Relaxed structures from a DFT study of the reaction O-AlMe(OiPr)* + H2O + H2O → O-Al(OH)(OiPr)* + CH4 + H2O (co-reactant's ligand exchange; following O-H* + AlMe2(OiPr) → O-AlMe(OiPr)* + CH4; the grafted Al is bonded to one O and one OH of the surface) on α-cristobalite SiO2(101) with 4.9 single silanols per nm²

They can include metastable forms and reference structures, such as a clean host or a free molecule. Learned potentials proposed many of the starting structures, and made any amorphous part.

A slab (AlC4H29O67Si32), relaxed in r2SCAN+rVV10 with the first 40 atoms held:
133
Lattice="12.8567 0 0 -2.0524 12.6918 0 0 0 27.5" pbc="T T F"
H 7.08 2.814 6
H 3.353 5.987 6
H -0.375 9.16 6
H 8.755 12.333 6
H 1.73 0.184 6.474
H 10.859 3.357 6.474
H 7.132 6.53 6.474
H 3.405 9.703 6.474
O 5.86 1.102 7.332
O 2.133 4.275 7.332
O 11.262 7.448 7.332
O 7.535 10.621 7.332
Si 6.589 2.542 7.355
Si 2.862 5.715 7.355
Si -0.866 8.888 7.355
Si 8.264 12.061 7.355
Si 2.254 0.294 7.843
O 9.266 0.518 7.774
Si 11.383 3.467 7.843
O 5.539 3.691 7.774
Si 7.656 6.64 7.843
O 1.812 6.864 7.774
Si 3.929 9.813 7.843
O 10.942 10.037 7.774
O 0 2.816 7.898
O 9.129 5.989 7.898
O 5.402 9.162 7.898
O 1.675 12.335 7.898
Si 5.232 0.017 8.345
O 2.383 1.84 8.29
Si 1.505 3.19 8.345
O 11.512 5.013 8.29
Si 10.634 6.363 8.345
O 7.785 8.186 8.29
Si 6.907 9.536 8.345
O 4.058 11.358 8.29
O 7.806 2.577 8.414
O 4.078 5.75 8.414
O 0.351 8.923 8.414
O 9.48 12.096 8.414
Si 1.65 8.065 8.849
Si 10.777 11.241 8.844
Si 9.103 1.718 8.852
O 10.408 2.672 8.865
Si 5.378 4.893 8.851
O 6.681 5.848 8.863
O 2.954 9.018 8.865
O -0.774 12.191 8.868
O 5.248 0.656 9.822
O 1.561 3.808 9.835
O 10.666 6.98 9.841
O 6.934 10.185 9.823
O 8.9 1.136 10.344
O 5.191 4.328 10.35
O 1.449 7.475 10.339
O 10.551 10.671 10.339
Si 4.66 0.403 11.301
O 0.159 2.122 11.275
Si 0.941 3.539 11.294
O 9.292 5.282 11.293
Si 10.063 6.702 11.31
O 5.563 8.492 11.264
Si 6.336 9.914 11.294
O 1.866 11.662 11.325
O -0.095 4.732 11.636
O 3.63 1.593 11.666
O 9.058 7.903 11.703
O 5.315 11.086 11.714
Si 2.016 7.666 11.842
Si -1.696 10.831 11.824
Si 9.457 1.296 11.856
Si 5.732 4.505 11.866
O -0.235 10.175 11.909
O 10.935 0.654 11.977
O 7.194 3.842 12.028
O 3.485 7.017 11.987
Si 12.454 1.046 12.35
O 9.596 2.855 12.269
O 5.871 6.062 12.282
O 2.145 9.215 12.252
O -1.589 12.375 12.299
O 5.88 0.479 12.355
O 2.092 3.564 12.427
Si 8.721 4.214 12.375
O 11.242 6.688 12.421
Si 5.008 7.422 12.35
O 7.544 9.916 12.37
Si 1.272 10.578 12.384
Si 3.434 2.735 12.8
O 4.7 3.74 12.841
Si -0.262 5.878 12.764
O 1.005 6.873 12.837
Si 8.854 9.078 12.795
O 10.155 10.057 12.849
Si 5.09 12.264 12.807
O 8.462 0.515 12.855
O -0.217 1.622 13.862
O 8.786 4.83 13.875
O 5.207 8.023 13.85
O 1.312 11.135 13.859
H 12.356 2.524 14.043
H 4.881 8.911 14.037
O -0.479 5.147 14.212
H 9.644 5.072 14.235
O 4.769 11.602 14.246
O 3.197 2.091 14.266
O 8.717 8.529 14.313
H 7.888 8.092 14.534
H 10.331 10.847 14.533
H 3.905 1.505 14.643
H 4.016 12.036 14.709
H 0.208 5.277 14.868
H 1.82 0.889 14.986
O 10.486 11.322 15.368
O 1.826 0.09 15.548
O 4.689 0.23 15.488
Al 1.32 11.735 15.47
H -1.098 12.292 15.454
H 7.129 1.281 15.568
H 5.931 2.587 15.553
H 10.292 10.685 16.061
C 6.375 1.796 16.165
C 5.303 0.833 16.643
H 0.372 9.774 16.81
H 3.774 2.328 16.938
C 1.224 10.452 16.928
H 6.875 2.265 17.014
H 2.117 9.822 16.968
H 5.772 0.031 17.23
C 4.261 1.529 17.503
H 3.493 0.831 17.843
H 1.128 10.921 17.911
H 4.73 1.97 18.385

A slab (AlC4H29O67Si32), relaxed in r2SCAN+rVV10 with the first 40 atoms held:
133
Lattice="12.8567 0 0 -2.0524 12.6918 0 0 0 27.5" pbc="T T F"
H 7.08 2.814 6
H 3.353 5.987 6
H -0.375 9.16 6
H 8.755 12.333 6
H 1.73 0.184 6.474
H 10.859 3.357 6.474
H 7.132 6.53 6.474
H 3.405 9.703 6.474
O 5.86 1.102 7.332
O 2.133 4.275 7.332
O 11.262 7.448 7.332
O 7.535 10.621 7.332
Si 6.589 2.542 7.355
Si 2.862 5.715 7.355
Si -0.866 8.888 7.355
Si 8.264 12.061 7.355
Si 2.254 0.294 7.843
O 9.266 0.518 7.774
Si 11.383 3.467 7.843
O 5.539 3.691 7.774
Si 7.656 6.64 7.843
O 1.812 6.864 7.774
Si 3.929 9.813 7.843
O 10.942 10.037 7.774
O 0 2.816 7.898
O 9.129 5.989 7.898
O 5.402 9.162 7.898
O 1.675 12.335 7.898
Si 5.232 0.017 8.345
O 2.383 1.84 8.29
Si 1.505 3.19 8.345
O 11.512 5.013 8.29
Si 10.634 6.363 8.345
O 7.785 8.186 8.29
Si 6.907 9.536 8.345
O 4.058 11.358 8.29
O 7.806 2.577 8.414
O 4.078 5.75 8.414
O 0.351 8.923 8.414
O 9.48 12.096 8.414
Si 9.109 1.722 8.848
O 10.408 2.679 8.863
Si 5.377 4.891 8.854
O 6.68 5.848 8.864
Si 1.649 8.066 8.853
O 2.955 9.016 8.865
Si 10.776 11.236 8.853
O -0.776 12.189 8.865
O 5.255 0.64 9.836
O 1.535 3.834 9.822
O 10.671 7.015 9.818
O 6.911 10.174 9.826
O 10.535 10.662 10.343
O 8.946 1.153 10.352
O 5.192 4.311 10.351
O 1.45 7.492 10.353
O 0.131 2.135 11.244
O 9.207 5.353 11.216
O 1.756 11.657 11.237
Si 4.594 0.375 11.286
Si 0.888 3.566 11.269
Si 10 6.764 11.256
O 5.489 8.518 11.286
Si 6.268 9.937 11.283
O 3.591 1.592 11.64
O -0.148 4.759 11.612
O 8.983 7.966 11.598
O 5.256 11.147 11.633
Si 9.444 1.389 11.873
Si 5.679 4.516 11.883
Si 1.936 7.703 11.882
Si 11.068 10.831 11.863
O -0.326 10.182 12.001
O 10.903 0.764 12.143
O 7.159 3.916 12.117
O 3.405 7.079 12.117
O 9.56 2.955 12.245
O 5.785 6.082 12.258
O 2.04 9.252 12.3
O -1.651 12.391 12.262
O 5.762 0.39 12.415
Si 12.463 1.096 12.382
O 2.055 3.606 12.385
Si 8.699 4.316 12.357
O 11.165 6.761 12.381
Si 4.948 7.455 12.391
O 7.453 9.976 12.381
Si 1.187 10.638 12.38
Si -0.379 5.891 12.744
Si 8.749 9.084 12.747
O 8.376 0.633 12.825
Si 3.365 2.734 12.767
O 4.648 3.718 12.84
O 0.904 6.882 12.843
O 10.037 10.057 12.849
Si 5.078 12.299 12.752
O -0.152 1.771 13.846
O 8.912 5.01 13.819
O 1.33 11.339 13.795
O 5.112 8.095 13.877
O 8.359 8.352 14.15
H 0.761 1.745 14.169
O 2.977 2.075 14.201
H 9.811 4.964 14.174
O -0.718 5.198 14.178
H 6.017 8.18 14.206
O 4.955 11.583 14.219
H 8.703 7.464 14.296
H -0.331 4.335 14.361
H 3.477 1.322 14.536
H -1.155 8.254 14.708
H 1.779 7.106 14.782
H 3.951 10.065 14.854
H 5.513 11.938 14.915
H 2.968 8.842 15.363
O 3.192 9.834 15.415
H -1.147 10.602 15.394
Al 1.705 10.943 15.454
O 2.075 7.565 15.577
C 11.433 8.512 15.735
H 1.325 8.165 15.822
H 10.345 8.556 15.803
H 4.907 0.489 16.058
O 0.607 9.726 16.052
C -0.807 9.845 16.12
H -1.061 7.726 16.402
C 2.065 12.556 16.494
H 3.238 0.504 16.621
C -1.222 10.283 17.515
H 2.4 12.307 17.505
H 10.55 10.397 17.583
H -0.758 11.237 17.771
H -0.901 9.541 18.249

A slab (AlC4H29O67Si32), relaxed in r2SCAN+rVV10 with the first 40 atoms held:
133
Lattice="12.8567 0 0 -2.0524 12.6918 0 0 0 27.5" pbc="T T F"
H 7.08 2.814 6
H 3.353 5.987 6
H -0.375 9.16 6
H 8.755 12.333 6
H 1.73 0.184 6.474
H 10.859 3.357 6.474
H 7.132 6.53 6.474
H 3.405 9.703 6.474
O 5.86 1.102 7.332
O 2.133 4.275 7.332
O 11.262 7.448 7.332
O 7.535 10.621 7.332
Si 6.589 2.542 7.355
Si 2.862 5.715 7.355
Si -0.866 8.888 7.355
Si 8.264 12.061 7.355
Si 2.254 0.294 7.843
O 9.266 0.518 7.774
Si 11.383 3.467 7.843
O 5.539 3.691 7.774
Si 7.656 6.64 7.843
O 1.812 6.864 7.774
Si 3.929 9.813 7.843
O 10.942 10.037 7.774
O 0 2.816 7.898
O 9.129 5.989 7.898
O 5.402 9.162 7.898
O 1.675 12.335 7.898
Si 5.232 0.017 8.345
O 2.383 1.84 8.29
Si 1.505 3.19 8.345
O 11.512 5.013 8.29
Si 10.634 6.363 8.345
O 7.785 8.186 8.29
Si 6.907 9.536 8.345
O 4.058 11.358 8.29
O 7.806 2.577 8.414
O 4.078 5.75 8.414
O 0.351 8.923 8.414
O 9.48 12.096 8.414
Si 9.101 1.719 8.847
Si 10.777 11.239 8.846
O 10.41 2.669 8.867
Si 5.381 4.894 8.854
O 6.682 5.851 8.862
Si 1.65 8.064 8.854
O 2.954 9.017 8.863
O -0.777 12.192 8.868
O 5.227 0.637 9.839
O 1.534 3.811 9.832
O 10.68 7.006 9.824
O 6.964 10.183 9.818
O 8.867 1.144 10.336
O 1.453 7.483 10.348
O 10.549 10.663 10.342
O 5.223 4.335 10.361
O 9.286 5.309 11.248
O 5.519 8.503 11.209
Si 4.623 0.408 11.324
O 0.136 2.163 11.328
Si 0.917 3.582 11.299
Si 10.046 6.736 11.274
Si 6.295 9.922 11.255
O 1.76 11.7 11.332
O -0.117 4.781 11.624
O 9.02 7.936 11.625
O 5.275 11.119 11.591
O 3.646 1.638 11.706
Si 9.412 1.314 11.847
Si 11.101 10.843 11.847
Si 5.728 4.553 11.887
Si 1.965 7.698 11.872
O 10.883 0.655 11.959
O -0.304 10.192 12.017
O 7.199 3.932 12.123
O 3.442 7.072 12.062
O 9.566 2.872 12.254
O 5.85 6.121 12.266
Si 4.974 7.474 12.341
O 2.082 9.254 12.256
O -1.656 12.395 12.297
O 5.832 0.403 12.4
Si 12.392 1.074 12.352
O 2.085 3.629 12.405
Si 8.753 4.263 12.375
O 11.205 6.777 12.401
O 7.462 9.924 12.382
Si 1.22 10.619 12.426
Si 8.777 9.068 12.749
O 8.408 0.538 12.843
Si 3.414 2.797 12.824
Si -0.331 5.913 12.762
O 0.943 6.9 12.845
Si 5.086 12.221 12.769
O 4.687 3.798 12.853
O 10.045 10.093 12.856
O 12.483 1.73 13.844
O 8.989 4.934 13.843
O 5.119 8.194 13.8
O 1.331 11.188 13.891
H 9.902 4.906 14.164
O -0.69 5.209 14.188
H 6.004 8.196 14.186
O 8.483 8.393 14.202
H 4.748 10.528 14.17
O 4.95 11.471 14.198
O 3.129 2.21 14.295
H 8.795 7.491 14.337
H -0.217 4.399 14.408
H 10.111 11.177 14.432
H 12.16 1.137 14.535
H 6.664 1.886 14.63
H 3.857 1.669 14.773
H 2.001 1.028 14.997
O 10.235 11.825 15.149
H -1.021 12.47 15.319
O 1.897 0.198 15.524
O 4.565 0.567 15.505
Al 1.444 11.875 15.472
C 6.4 2.092 15.669
H 5.745 2.967 15.684
H 9.835 11.429 15.929
H 7.313 2.339 16.213
H 6.386 0.043 16.29
C 5.702 0.9 16.302
H 0.844 9.734 16.737
C 1.462 10.611 16.948
H 2.47 10.235 17.152
C 5.274 1.19 17.731
H 4.579 2.034 17.75
H 1.097 11.05 17.881
H 4.78 0.323 18.171
H 6.138 1.441 18.35

A slab (AlC4H29O67Si32), relaxed in r2SCAN+rVV10 with the first 40 atoms held:
133
Lattice="12.8567 0 0 -2.0524 12.6918 0 0 0 27.5" pbc="T T F"
H 7.08 2.814 6
H 3.353 5.987 6
H -0.375 9.16 6
H 8.755 12.333 6
H 1.73 0.184 6.474
H 10.859 3.357 6.474
H 7.132 6.53 6.474
H 3.405 9.703 6.474
O 5.86 1.102 7.332
O 2.133 4.275 7.332
O 11.262 7.448 7.332
O 7.535 10.621 7.332
Si 6.589 2.542 7.355
Si 2.862 5.715 7.355
Si -0.866 8.888 7.355
Si 8.264 12.061 7.355
Si 2.254 0.294 7.843
O 9.266 0.518 7.774
Si 11.383 3.467 7.843
O 5.539 3.691 7.774
Si 7.656 6.64 7.843
O 1.812 6.864 7.774
Si 3.929 9.813 7.843
O 10.942 10.037 7.774
O 0 2.816 7.898
O 9.129 5.989 7.898
O 5.402 9.162 7.898
O 1.675 12.335 7.898
Si 5.232 0.017 8.345
O 2.383 1.84 8.29
Si 1.505 3.19 8.345
O 11.512 5.013 8.29
Si 10.634 6.363 8.345
O 7.785 8.186 8.29
Si 6.907 9.536 8.345
O 4.058 11.358 8.29
O 7.806 2.577 8.414
O 4.078 5.75 8.414
O 0.351 8.923 8.414
O 9.48 12.096 8.414
Si 1.65 8.065 8.847
Si 10.781 11.236 8.838
Si 9.11 1.717 8.86
O 10.407 2.679 8.863
Si 5.376 4.891 8.86
O 6.68 5.846 8.864
O 2.953 9.02 8.863
O -0.779 12.198 8.865
O 5.218 0.683 9.818
O 1.5 3.865 9.803
O 10.632 7.007 9.829
O 6.952 10.174 9.823
O 1.452 7.479 10.337
O 10.595 10.592 10.304
O 8.987 1.131 10.367
O 5.185 4.336 10.369
Si 4.599 0.471 11.294
Si 0.886 3.696 11.275
O 9.231 5.377 11.322
Si 10.001 6.797 11.297
O 5.492 8.559 11.286
Si 6.293 9.964 11.274
O 1.775 11.744 11.306
O 0.104 2.281 11.359
O -0.129 4.902 11.613
O 5.295 11.192 11.581
O 3.592 1.674 11.683
O 8.989 8.009 11.658
Si 1.991 7.723 11.844
Si -1.705 10.861 11.795
Si 9.466 1.357 11.904
Si 5.691 4.539 11.9
O 3.445 7.058 12.044
O -0.256 10.212 12.037
O -1.574 12.448 12.04
O 7.16 3.908 12.099
O 10.947 0.77 12.205
O 9.551 2.929 12.247
O 2.158 9.289 12.176
O 2.099 3.77 12.326
O 5.823 6.106 12.279
O 5.821 0.504 12.357
Si 12.515 1.105 12.369
Si 8.695 4.29 12.405
O 11.182 6.858 12.402
Si 4.971 7.47 12.374
O 7.459 9.985 12.399
Si 1.278 10.635 12.386
Si 5.064 12.308 12.736
Si 3.342 2.837 12.794
Si -0.341 6.028 12.761
O 0.941 7.006 12.848
Si 8.817 9.187 12.755
O 10.087 10.183 12.811
O 8.422 0.563 12.857
O 4.664 3.77 12.888
O 0.05 1.506 13.915
O 8.832 4.891 13.905
O 5.211 8.06 13.873
O 1.487 11.185 13.862
H 0.943 1.901 14.028
H 4.983 8.981 14.045
O 2.796 2.253 14.191
H 9.724 5.019 14.247
O -0.67 5.358 14.209
O 4.765 11.55 14.151
O 8.734 8.615 14.284
H 3.817 11.49 14.333
H 7.952 8.105 14.523
H 0.007 4.823 14.63
H 0.628 0.034 14.755
H 3.225 1.58 14.824
H 5.815 1.589 14.939
O -0.976 11.946 15.154
H 9.82 9.53 15.436
H -1.638 11.233 15.444
Al 0.822 11.615 15.411
O 3.567 0.483 15.81
C 5.572 1.804 15.982
H 5.017 2.744 16.018
O 10.397 10.051 16.027
H 0.585 9.231 16.322
H 10.989 9.418 16.446
H 6.508 1.935 16.527
C 4.751 0.682 16.592
H 3.3 12.451 16.567
C 0.891 10.194 16.746
H 1.902 10.035 17.136
H 0.257 10.393 17.616
C 4.363 0.968 18.031
H 3.759 1.877 18.076
H 3.777 0.144 18.442
H 5.249 1.107 18.653

A slab (AlC4H25O65Si32), relaxed in r2SCAN+rVV10 with the first 40 atoms held:
127
Lattice="12.8567 0 0 -2.0524 12.6918 0 0 0 27.5" pbc="T T F"
H 7.08 2.814 6
H 3.353 5.987 6
H -0.375 9.16 6
H 8.755 12.333 6
H 1.73 0.184 6.474
H 10.859 3.357 6.474
H 7.132 6.53 6.474
H 3.405 9.703 6.474
O 5.86 1.102 7.332
O 2.133 4.275 7.332
O 11.262 7.448 7.332
O 7.535 10.621 7.332
Si 6.589 2.542 7.355
Si 2.862 5.715 7.355
Si -0.866 8.888 7.355
Si 8.264 12.061 7.355
Si 2.254 0.294 7.843
O 9.266 0.518 7.774
Si 11.383 3.467 7.843
O 5.539 3.691 7.774
Si 7.656 6.64 7.843
O 1.812 6.864 7.774
Si 3.929 9.813 7.843
O 10.942 10.037 7.774
O 0 2.816 7.898
O 9.129 5.989 7.898
O 5.402 9.162 7.898
O 1.675 12.335 7.898
Si 5.232 0.017 8.345
O 2.383 1.84 8.29
Si 1.505 3.19 8.345
O 11.512 5.013 8.29
Si 10.634 6.363 8.345
O 7.785 8.186 8.29
Si 6.907 9.536 8.345
O 4.058 11.358 8.29
O 7.806 2.577 8.414
O 4.078 5.75 8.414
O 0.351 8.923 8.414
O 9.48 12.096 8.414
Si 5.38 4.896 8.847
Si 10.775 11.239 8.849
Si 9.101 1.716 8.851
O 10.408 2.669 8.865
O 6.683 5.847 8.866
Si 1.648 8.068 8.86
O 2.957 9.013 8.862
O -0.774 12.191 8.866
O 5.308 0.664 9.816
O 10.649 6.987 9.834
O 6.933 10.165 9.829
O 1.555 3.773 9.856
O 8.879 1.126 10.336
O 5.183 4.332 10.35
O 10.53 10.682 10.341
O 1.438 7.535 10.372
O 1.884 11.553 11.129
Si 4.661 0.298 11.239
O 0.063 2.108 11.255
Si 0.897 3.492 11.299
O 9.289 5.283 11.29
Si 10.038 6.719 11.303
O 5.549 8.467 11.274
Si 6.326 9.892 11.295
O 3.568 1.459 11.574
O -0.069 4.718 11.674
O 9.009 7.898 11.688
O 5.294 11.072 11.675
Si 11.1 10.826 11.847
Si 9.396 1.289 11.86
Si 5.711 4.504 11.868
Si 1.951 7.701 11.904
O -0.276 10.206 11.909
O 10.86 0.621 12.015
O 3.431 7.072 12.04
O 7.176 3.874 12.061
Si 12.38 1.04 12.347
O 9.553 2.847 12.255
O 5.771 6.041 12.344
Si 1.23 10.637 12.317
O -1.648 12.38 12.309
O 5.786 0.37 12.391
O 2.059 3.396 12.444
Si 8.721 4.226 12.384
O 11.234 6.727 12.39
Si 4.963 7.442 12.388
O 2.053 9.24 12.387
O 7.51 9.907 12.389
Si 3.445 2.621 12.666
O 8.368 0.531 12.845
O 4.677 3.641 12.79
Si -0.317 5.868 12.791
Si 8.824 9.06 12.812
O 10.118 10.026 12.842
Si 5.054 12.203 12.812
O 0.953 6.861 12.862
O 1.291 11.491 13.655
O 12.549 1.787 13.791
O 8.813 4.834 13.881
O 5.194 8.055 13.874
H 4.932 8.967 14.054
O 3.467 1.828 14.161
H 9.678 5.096 14.217
O -0.639 5.159 14.219
O 4.81 11.481 14.231
H -0.39 4.233 14.305
O 8.66 8.458 14.302
H 7.82 8.037 14.506
H -0.169 1.236 14.567
H 4.198 2.181 14.693
H 4.089 11.867 14.794
Al 1.263 12.667 14.897
H 5.906 2.517 15.498
H -1.18 12.248 15.465
O 2.846 12.686 15.62
H 7.198 1.334 15.694
C 1.693 0.075 15.975
H 1.377 1.101 16.189
C 6.362 1.816 16.208
C 5.384 0.765 16.716
H -0.251 12.268 16.942
H 6.759 2.413 17.031
H 4.536 1.269 17.207
H 4.834 12.018 17.254
C 3.989 12.529 17.722
H 3.279 11.776 18.065
H 6.408 0.392 18.586

A slab (AlC3H23O66Si32), relaxed in r2SCAN+rVV10 with the first 40 atoms held:
125
Lattice="12.8567 0 0 -2.0524 12.6918 0 0 0 27.5" pbc="T T F"
H 7.08 2.814 6
H 3.353 5.987 6
H -0.375 9.16 6
H 8.755 12.333 6
H 1.73 0.184 6.474
H 10.859 3.357 6.474
H 7.132 6.53 6.474
H 3.405 9.703 6.474
O 5.86 1.102 7.332
O 2.133 4.275 7.332
O 11.262 7.448 7.332
O 7.535 10.621 7.332
Si 6.589 2.542 7.355
Si 2.862 5.715 7.355
Si -0.866 8.888 7.355
Si 8.264 12.061 7.355
Si 2.254 0.294 7.843
O 9.266 0.518 7.774
Si 11.383 3.467 7.843
O 5.539 3.691 7.774
Si 7.656 6.64 7.843
O 1.812 6.864 7.774
Si 3.929 9.813 7.843
O 10.942 10.037 7.774
O 0 2.816 7.898
O 9.129 5.989 7.898
O 5.402 9.162 7.898
O 1.675 12.335 7.898
Si 5.232 0.017 8.345
O 2.383 1.84 8.29
Si 1.505 3.19 8.345
O 11.512 5.013 8.29
Si 10.634 6.363 8.345
O 7.785 8.186 8.29
Si 6.907 9.536 8.345
O 4.058 11.358 8.29
O 7.806 2.577 8.414
O 4.078 5.75 8.414
O 0.351 8.923 8.414
O 9.48 12.096 8.414
Si 9.107 1.72 8.853
O 10.407 2.676 8.866
Si 5.377 4.893 8.855
O 6.68 5.849 8.863
Si 1.65 8.063 8.851
O 2.952 9.02 8.863
Si 10.782 11.237 8.856
O -0.777 12.197 8.862
O 5.221 0.675 9.817
O 1.52 3.842 9.817
O 10.647 7.002 9.825
O 6.925 10.185 9.823
O 1.455 7.464 10.337
O 8.93 1.149 10.361
O 5.194 4.332 10.359
O 10.611 10.656 10.354
O 0.055 2.202 11.247
O 5.457 8.526 11.231
Si 4.525 0.465 11.256
Si 0.842 3.619 11.258
O 9.178 5.362 11.257
Si 9.971 6.776 11.266
Si 6.256 9.931 11.261
O 1.7 11.74 11.26
O 3.549 1.692 11.611
O -0.181 4.833 11.571
O 8.959 7.994 11.589
O 5.227 11.138 11.604
Si 9.408 1.375 11.895
Si 5.648 4.553 11.9
Si 1.922 7.713 11.868
Si 11.081 10.882 11.892
O 3.392 7.099 12.131
O 10.872 0.781 12.181
O 7.117 3.941 12.168
O 2.052 9.283 12.186
O -0.313 10.275 12.18
O -1.671 12.455 12.233
O 5.739 0.489 12.344
O 9.485 2.937 12.275
O 5.777 6.122 12.27
Si 12.432 1.148 12.391
O 1.992 3.664 12.387
Si 8.664 4.322 12.396
O 11.125 6.801 12.4
Si 4.932 7.491 12.374
O 7.406 9.968 12.396
Si 1.242 10.67 12.412
Si -0.4 5.941 12.735
Si 8.739 9.111 12.744
Si 4.997 12.323 12.661
O 8.346 0.562 12.831
Si 3.304 2.798 12.787
O 4.591 3.788 12.849
O 0.866 6.944 12.827
O 10.003 10.113 12.829
O 5.144 8.203 13.827
O 1.602 11.276 13.835
O -0.157 1.811 13.852
O 8.905 4.995 13.862
O -0.742 5.206 14.148
O 4.561 11.598 14.119
H 0.761 1.779 14.165
O 2.939 2.118 14.194
H 9.815 4.957 14.187
H 6.033 8.133 14.2
O 8.393 8.389 14.161
H -0.318 4.359 14.326
H 8.785 7.526 14.332
H 4.978 10.758 14.368
H 6.29 2.554 14.579
H 3.598 1.507 14.651
Al 2.819 11.672 14.988
H 7.353 1.349 15.333
O 4.685 0.644 15.401
C 6.601 2.117 15.529
H 7.072 2.901 16.126
O 3.219 10.516 16.174
C 5.411 1.526 16.266
H 2.766 9.682 16.275
H 4.716 2.337 16.516
H 6.516 0.001 17.324
C 5.821 0.816 17.542
H 4.953 0.391 18.047
H 6.314 1.513 18.222

A slab (AlC3H23O66Si32), relaxed in r2SCAN+rVV10 with the first 40 atoms held:
125
Lattice="12.8567 0 0 -2.0524 12.6918 0 0 0 27.5" pbc="T T F"
H 7.08 2.814 6
H 3.353 5.987 6
H -0.375 9.16 6
H 8.755 12.333 6
H 1.73 0.184 6.474
H 10.859 3.357 6.474
H 7.132 6.53 6.474
H 3.405 9.703 6.474
O 5.86 1.102 7.332
O 2.133 4.275 7.332
O 11.262 7.448 7.332
O 7.535 10.621 7.332
Si 6.589 2.542 7.355
Si 2.862 5.715 7.355
Si -0.866 8.888 7.355
Si 8.264 12.061 7.355
Si 2.254 0.294 7.843
O 9.266 0.518 7.774
Si 11.383 3.467 7.843
O 5.539 3.691 7.774
Si 7.656 6.64 7.843
O 1.812 6.864 7.774
Si 3.929 9.813 7.843
O 10.942 10.037 7.774
O 0 2.816 7.898
O 9.129 5.989 7.898
O 5.402 9.162 7.898
O 1.675 12.335 7.898
Si 5.232 0.017 8.345
O 2.383 1.84 8.29
Si 1.505 3.19 8.345
O 11.512 5.013 8.29
Si 10.634 6.363 8.345
O 7.785 8.186 8.29
Si 6.907 9.536 8.345
O 4.058 11.358 8.29
O 7.806 2.577 8.414
O 4.078 5.75 8.414
O 0.351 8.923 8.414
O 9.48 12.096 8.414
Si 9.106 1.719 8.855
O 10.407 2.675 8.866
Si 5.378 4.894 8.856
O 6.681 5.849 8.862
Si 1.649 8.064 8.851
O 2.953 9.02 8.863
Si 10.782 11.237 8.856
O -0.777 12.197 8.862
O 5.221 0.674 9.816
O 1.517 3.836 9.82
O 10.644 7.002 9.825
O 6.935 10.186 9.82
O 1.453 7.473 10.34
O 8.924 1.15 10.364
O 5.196 4.341 10.364
O 10.611 10.654 10.353
O 0.031 2.209 11.25
O 5.452 8.532 11.218
Si 4.517 0.47 11.252
Si 0.832 3.619 11.259
O 9.173 5.364 11.259
Si 9.966 6.778 11.266
Si 6.254 9.934 11.252
O 1.683 11.749 11.259
O 3.549 1.705 11.597
O -0.18 4.842 11.568
O 8.954 7.996 11.587
O 5.228 11.148 11.574
Si 9.391 1.374 11.901
Si 5.639 4.565 11.907
Si 1.914 7.727 11.872
Si 11.072 10.886 11.893
O 3.386 7.115 12.136
O 10.855 0.781 12.192
O 7.108 3.956 12.184
O 2.042 9.297 12.193
O -0.323 10.285 12.193
O -1.685 12.461 12.228
O 5.728 0.485 12.344
O 9.468 2.937 12.281
O 5.766 6.135 12.282
Si 12.415 1.152 12.393
O 1.977 3.652 12.395
Si 8.657 4.328 12.402
O 11.12 6.805 12.4
Si 4.926 7.508 12.37
O 7.396 9.969 12.395
Si 1.232 10.684 12.418
Si -0.404 5.948 12.733
Si 8.73 9.113 12.742
Si 4.984 12.313 12.651
O 8.325 0.562 12.837
Si 3.301 2.798 12.784
O 4.575 3.802 12.849
O 0.859 6.954 12.829
O 9.991 10.118 12.828
O 5.143 8.244 13.813
O 1.596 11.3 13.838
O -0.169 1.81 13.856
O 8.908 5.004 13.864
O -0.744 5.21 14.146
O 4.539 11.54 14.079
H 0.748 1.767 14.169
O 2.948 2.098 14.184
H 9.82 4.967 14.186
H 6.027 8.16 14.195
O 8.384 8.389 14.159
H -0.318 4.364 14.323
H 8.77 7.523 14.327
H 4.925 10.669 14.275
H 3.64 1.55 14.665
Al 2.825 11.692 14.98
O 4.779 0.678 15.39
H 5.777 3.149 15.357
H 7.426 1.208 15.629
O 3.191 10.577 16.215
C 5.31 2.841 16.296
H 4.262 3.144 16.273
H 2.683 9.79 16.397
C 6.907 0.926 16.549
C 5.447 1.341 16.477
H 4.955 12.54 16.701
H 5.803 3.366 17.116
H 4.949 1.041 17.409
H 7.399 1.427 17.384
